Relaxed surfaces of CIn5Zr30Bi18 (R-3m)

Miller indices refer to the conventional cell with roughly a = 15.4 Å, c = 18.0 Å. A slab's termination, or an adsorbate's site, needn't be the most stable one. Unless it was free, the lattice is the bulk crystal's, which may come from another functional.

A (01-12) slab (36 Bi, 2 C, 10 In and 60 Zr atoms), relaxed in r2SCAN:
108
Lattice="10.7355 0 0 0 15.3925 0 0 0 28.9694" pbc="T T F"
In 8.725 7.696 7.183
In 3.666 0 7.572
Bi 6.835 0 7.597
Bi 6.445 4.865 7.865
Bi 6.445 10.527 7.865
Zr 1.705 2.088 8.112
Zr 1.705 13.305 8.112
Bi 0.104 4.707 8.169
Bi 0.104 10.686 8.169
Zr 8.58 2.522 8.369
Zr 3.319 4.984 8.428
Zr 3.319 10.409 8.428
Zr 8.58 12.871 8.369
Bi 10.398 0 8.563
Zr 6.149 7.696 8.605
Zr 0.512 7.696 8.809
Zr 5.057 2.338 8.989
Zr 5.057 13.055 8.989
Bi 3.402 7.696 9.776
Zr 8.835 5.931 10.231
Zr 8.835 9.462 10.231
Zr 8.013 0 10.537
Zr 2.199 0 10.623
In 5.071 0 10.69
Zr 10.394 2.559 10.686
Bi 2.711 3.098 10.68
Bi 2.711 12.294 10.68
Zr 10.394 12.834 10.686
Zr 5.03 5.165 10.803
C 10.327 7.696 10.793
Zr 5.03 10.228 10.803
Bi 7.348 3.102 11.012
Bi 7.348 12.291 11.012
Zr 1.311 5.869 11.184
Zr 1.311 9.523 11.184
Bi 6.75 7.696 11.484
Bi 10.453 0 12.449
Zr 4.86 2.156 12.686
Zr 4.86 13.236 12.686
Bi 9.901 4.736 12.97
Zr 9.424 7.696 12.968
Bi 9.901 10.657 12.97
Zr 4.344 7.696 13.137
In 6.735 0 13.155
Zr 1.326 2.556 13.258
Zr 6.772 5.127 13.259
Zr 6.772 10.265 13.259
Zr 1.326 12.836 13.258
In 1.496 7.696 13.371
Bi 3.635 4.779 13.571
Bi 3.635 10.614 13.571
Zr 8.635 2.154 13.709
Zr 8.635 13.238 13.709
Bi 2.962 0 13.903
Bi 6.875 7.696 15.066
Zr 1.203 5.542 15.261
Zr 1.203 9.851 15.261
Bi 6.203 2.918 15.399
Bi 6.203 12.475 15.399
In 8.341 0 15.598
Zr 3.065 2.569 15.711
Zr 8.511 5.14 15.711
Zr 8.511 10.252 15.711
Zr 3.065 12.823 15.711
Zr 5.494 0 15.832
In 3.102 7.696 15.814
Zr 0.413 0 16.001
Bi 10.672 2.961 15.999
Bi 10.672 12.432 15.999
Zr 4.978 5.54 16.283
Zr 4.978 9.852 16.283
Bi 10.12 7.696 16.52
Bi 3.088 0 17.486
Zr 8.526 1.827 17.786
Zr 8.526 13.566 17.786
Bi 2.49 4.595 17.958
Bi 2.49 10.798 17.958
C 10.246 0 18.177
Zr 4.807 2.532 18.166
Zr 4.807 12.861 18.166
Bi 7.127 4.598 18.289
Zr 10.179 5.138 18.283
In 4.766 7.696 18.28
Zr 7.638 7.696 18.347
Zr 10.179 10.255 18.283
Bi 7.127 10.794 18.289
Zr 1.824 7.696 18.432
Zr 1.003 1.766 18.738
Zr 1.003 13.627 18.738
Bi 6.436 0 19.193
Zr 4.78 5.358 19.981
Zr 4.78 10.034 19.981
Zr 9.325 0 20.161
Zr 3.689 0 20.364
Bi 10.175 7.696 20.407
Zr 6.518 2.712 20.541
Zr 6.518 12.68 20.541
Zr 1.257 5.175 20.6
Zr 1.257 10.218 20.6
Bi 9.733 2.99 20.801
Bi 9.733 12.403 20.801
Zr 8.133 5.609 20.857
Zr 8.133 9.784 20.857
Bi 3.392 2.831 21.104
Bi 3.392 12.562 21.104
Bi 3.003 7.696 21.372
In 6.171 7.696 21.398
In 1.113 0 21.787

A (11-20) slab (36 Bi, 2 C, 10 In and 60 Zr atoms), relaxed in r2SCAN:
108
Lattice="10.7355 0 0 -0.5988 14.9571 0 0 0 28.8659" pbc="T T F"
Bi 0.345 5.18 7.412
Bi 9.791 9.777 7.412
Bi 7.761 0.171 7.476
Bi 6.311 4.791 7.498
Bi 3.825 10.166 7.498
Bi 2.375 14.786 7.476
Zr 5.068 7.479 8.219
Zr 0 0 8.305
Zr 1.645 2.502 8.265
Zr 9.08 2.883 8.313
Zr 3.314 5.025 8.274
Zr 6.823 9.932 8.274
Zr 1.056 12.074 8.313
Zr 8.492 12.455 8.265
Zr 4.894 2.122 8.418
Zr 5.242 12.835 8.418
Zr 8.985 7.109 8.83
Zr 1.151 7.849 8.83
In 5.368 0 10.406
In 7.021 2.426 10.407
In 8.616 4.785 10.443
In 1.521 10.172 10.443
In 3.115 12.532 10.407
Zr 5.739 5.07 10.645
Zr 0.733 5.205 10.564
C -0.299 7.479 10.591
Zr 9.404 9.752 10.564
Zr 4.398 9.887 10.645
Zr 2.457 0.206 10.66
Bi -0.066 1.87 10.715
Bi 3.25 3.244 10.717
Bi 3.389 6.914 10.653
Bi 6.747 8.043 10.653
Bi 6.887 11.713 10.717
Bi 10.203 13.088 10.715
Zr 7.68 14.751 10.66
Zr 8.91 7.002 12.362
Zr 1.227 7.955 12.362
Zr 5.212 1.885 12.689
Zr 4.925 13.072 12.689
Zr 8.816 3.002 12.765
Zr 1.321 11.955 12.765
Zr 0 0 13.248
Zr 1.681 2.498 13.224
Zr 3.374 4.998 13.201
Zr 5.068 7.479 13.197
Zr 6.763 9.959 13.201
Zr 8.455 12.46 13.224
Bi 6.467 4.701 13.546
Bi 0.243 5.196 13.534
Bi 9.894 9.761 13.534
Bi 3.67 10.257 13.546
Bi 7.687 0.235 13.67
Bi 2.449 14.722 13.67
Bi 2.749 7.244 15.196
Bi 7.388 7.713 15.196
Bi 10.193 2.282 15.332
Bi 3.969 2.778 15.32
Bi 6.167 12.179 15.32
Bi -0.056 12.675 15.332
Zr 8.755 4.981 15.642
Zr -0.299 7.479 15.617
Zr 1.382 9.976 15.642
Zr 5.368 0 15.669
Zr 7.062 2.481 15.665
Zr 3.075 12.477 15.665
Zr 1.62 4.477 16.101
Zr 8.517 10.48 16.101
Zr 5.224 5.594 16.177
Zr 4.912 9.364 16.177
Zr 1.527 0.477 16.504
Zr 8.61 14.48 16.504
Bi 7.186 4.235 18.149
Bi 2.951 10.723 18.149
Bi 7.047 0.564 18.213
Zr 4.697 2.409 18.221
Bi 10.503 5.609 18.151
Zr 7.979 7.272 18.206
Zr 2.158 7.685 18.206
Bi -0.366 9.348 18.151
Zr 5.439 12.548 18.221
Bi 3.09 14.393 18.213
C 0 0 18.275
Zr 9.703 2.274 18.301
Zr 0.433 12.683 18.301
In 1.821 2.694 18.423
In 8.316 12.263 18.423
In 3.415 5.053 18.459
In 5.068 7.479 18.459
In 6.722 9.904 18.459
Zr 1.451 0.37 20.036
Zr 8.686 14.587 20.036
Zr 5.542 5.357 20.448
Zr 4.595 9.601 20.448
Zr 5.368 0 20.647
Zr 7.123 2.454 20.592
Zr 1.356 4.595 20.553
Zr 8.791 4.977 20.601
Zr -0.299 7.479 20.561
Zr 1.346 9.98 20.601
Zr 8.781 10.362 20.553
Zr 3.014 12.503 20.592
Bi 4.125 2.687 21.368
Bi 2.675 7.307 21.39
Bi 7.462 7.65 21.39
Bi 6.012 12.27 21.368
Bi 10.091 2.299 21.453
Bi 0.046 12.658 21.453

A (0001) slab (36 Bi, 2 C, 10 In and 60 Zr atoms), relaxed in r2SCAN with the first 45 atoms held:
108
Lattice="15.3925 0 0 7.6963 13.3303 0 0 0 27.0456" pbc="T T F"
Zr 7.696 2.351 11.729
Zr 5.884 5.49 11.729
Zr 9.509 5.49 11.729
Zr 2.173 1.255 11.952
Zr 13.219 1.255 11.952
Bi 15.393 3.38 12.022
Zr 15.393 6.388 12.044
Bi 12.308 7.106 12.016
Bi 18.477 7.106 12.016
Zr 13.229 10.136 12.044
Zr 17.556 10.136 12.044
Zr 7.696 10.821 11.952
Bi 10.624 11.64 12.022
Bi 20.161 11.64 12.022
Bi 15.393 12.449 12.016
Bi 4.73 2.731 12.093
Bi 10.662 2.731 12.093
Bi 7.696 7.868 12.093
In 0 0 13.36
Zr 12.828 4.446 13.523
Zr 17.957 4.446 13.523
Zr 10.264 8.887 13.523
In 15.393 8.887 13.523
Zr 20.521 8.887 13.523
Zr 12.828 13.328 13.523
Zr 17.957 13.328 13.523
In 7.696 4.443 13.685
Bi 7.696 1.063 15.023
Bi 2.966 1.712 14.952
Bi 12.427 1.712 14.952
Bi 15.393 5.325 15.029
Bi 4.769 6.134 15.023
Bi 10.624 6.134 15.023
Zr 13.229 7.638 15.001
Zr 17.556 7.638 15.001
Bi 7.696 9.906 14.952
Bi 12.308 10.668 15.029
Bi 18.477 10.668 15.029
Zr 15.393 11.385 15.001
Zr 5.523 3.189 15.094
Zr 9.869 3.189 15.094
Zr 7.696 6.953 15.094
Zr 15.393 2.093 15.317
Zr 9.509 12.284 15.317
Zr 21.276 12.284 15.317
In 15.385 8.049 7.109
Zr 12.976 4.533 7.792
Zr 10.421 8.942 7.761
Zr 20.376 8.875 7.761
Bi 4.726 6.064 8.648
Bi 10.546 6.092 8.55
Bi 7.698 9.775 8.648
Bi 18.308 10.77 8.709
Bi 7.698 1.025 8.752
Bi 12.306 1.744 8.774
Bi 12.548 10.694 8.8
Bi 2.998 1.713 8.898
Bi 15.563 5.489 8.905
Zr 15.318 2.521 9.174
Zr 13.164 7.635 9.177
Zr 17.673 7.83 9.172
Zr 9.851 11.988 9.171
Zr 20.979 11.995 9.185
Zr 15.439 11.382 9.273
Zr 5.994 3.445 9.44
Zr 9.46 3.431 9.425
Zr 7.669 6.534 9.396
In 0.015 0.004 10.383
Zr 2.615 4.429 10.432
Zr 5.128 0.012 10.452
Zr 10.271 0.009 10.452
Zr 12.833 4.45 10.541
C 7.708 4.462 10.469
Zr 5.151 8.898 10.537
Zr 10.261 8.882 10.525
In 15.382 8.862 10.531
Zr 2.562 4.43 16.506
Zr 12.829 4.437 16.521
Zr 10.27 8.876 16.502
In 15.392 8.858 16.534
Zr 10.228 0.027 16.588
In 7.727 4.497 16.642
Zr 20.516 8.937 16.575
Zr 12.798 13.314 16.61
C 23.078 13.323 16.558
Zr 1.722 1.014 17.647
Zr 13.638 1.02 17.621
Zr 7.7 11.322 17.623
Zr 7.619 1.998 17.834
Zr 13.193 10.176 17.788
Zr 9.986 5.702 17.912
Zr 15.493 6.29 17.855
Zr 17.494 10.227 17.855
Zr 5.43 5.487 17.951
Bi 18.457 7.299 18.131
Bi 10.715 2.597 18.248
Bi 12.596 7.272 18.225
Bi 7.58 8.053 18.154
Bi 15.35 12.33 18.164
Bi 4.561 2.554 18.3
Bi 20.119 11.647 18.285
Bi 10.631 11.641 18.46
Bi 15.36 3.302 18.563
Zr 12.711 4.504 19.289
Zr 17.961 4.6 19.289
Zr 10.22 8.736 19.26
In 7.754 5.45 19.966
In 16.143 8.393 19.952

A (10-11) slab (18 Bi, 1 C, 5 In and 30 Zr atoms), relaxed in r2SCAN with the first 21 atoms held:
54
Lattice="10.7355 0 0 -0.2994 10.7313 0 0 0 25.3833" pbc="T T F"
Bi 9.906 3.401 10.756
Bi 3.124 9.997 10.756
Zr 6.753 3.274 11.195
Bi 3.631 3.734 11.153
Bi 6.206 6.382 11.237
Zr 3.084 6.842 11.195
C 10.137 10.423 11.195
Bi 6.714 0.118 11.634
Bi -0.069 6.714 11.634
Zr 8.588 8.831 12.156
Zr 9.387 1.212 12.76
Zr 0.95 9.417 12.76
Zr 4.349 1.355 12.906
Zr 1.233 4.385 12.906
Zr 8.445 5.006 12.985
Zr 4.769 8.582 12.985
In 1.481 1.523 13.079
Zr 4.974 5.114 13.67
Bi 6.873 2.642 14.231
Bi 2.449 6.944 14.231
Bi 7.088 7.289 14.586
In 6.594 6.781 7.046
Bi 0.004 0.004 7.403
Bi 2.789 2.868 7.622
Zr 10.458 2.915 7.922
Zr 2.622 10.535 7.922
Bi 7.356 3.157 8.104
Bi 2.95 7.441 8.104
In 8.353 8.589 8.537
Zr 4.962 5.103 8.772
Zr 5.008 1.584 9.434
Zr 1.444 5.051 9.434
Zr 8.505 5.76 9.48
Zr 5.521 8.662 9.48
Zr 8.904 0.615 9.75
Zr 0.367 8.918 9.75
Zr 1.316 1.354 10.171
Zr 10.134 6.767 14.739
Zr 6.482 10.319 14.739
Bi 9.555 9.825 15.022
In 3.094 3.182 15.078
Bi 10.124 3.638 15.335
Bi 3.355 10.222 15.335
Zr 1.059 1.089 15.791
Zr 7.491 4.913 16.277
Zr 4.702 7.625 16.277
Zr 8.416 1.344 16.493
Zr 5.322 1.905 16.54
Zr 1.756 5.373 16.54
Zr 1.108 8.45 16.493
In 4.682 4.814 17.105
Zr 8.069 8.297 17.115
Bi 10.04 6.348 17.944
Bi 6.065 10.213 17.944
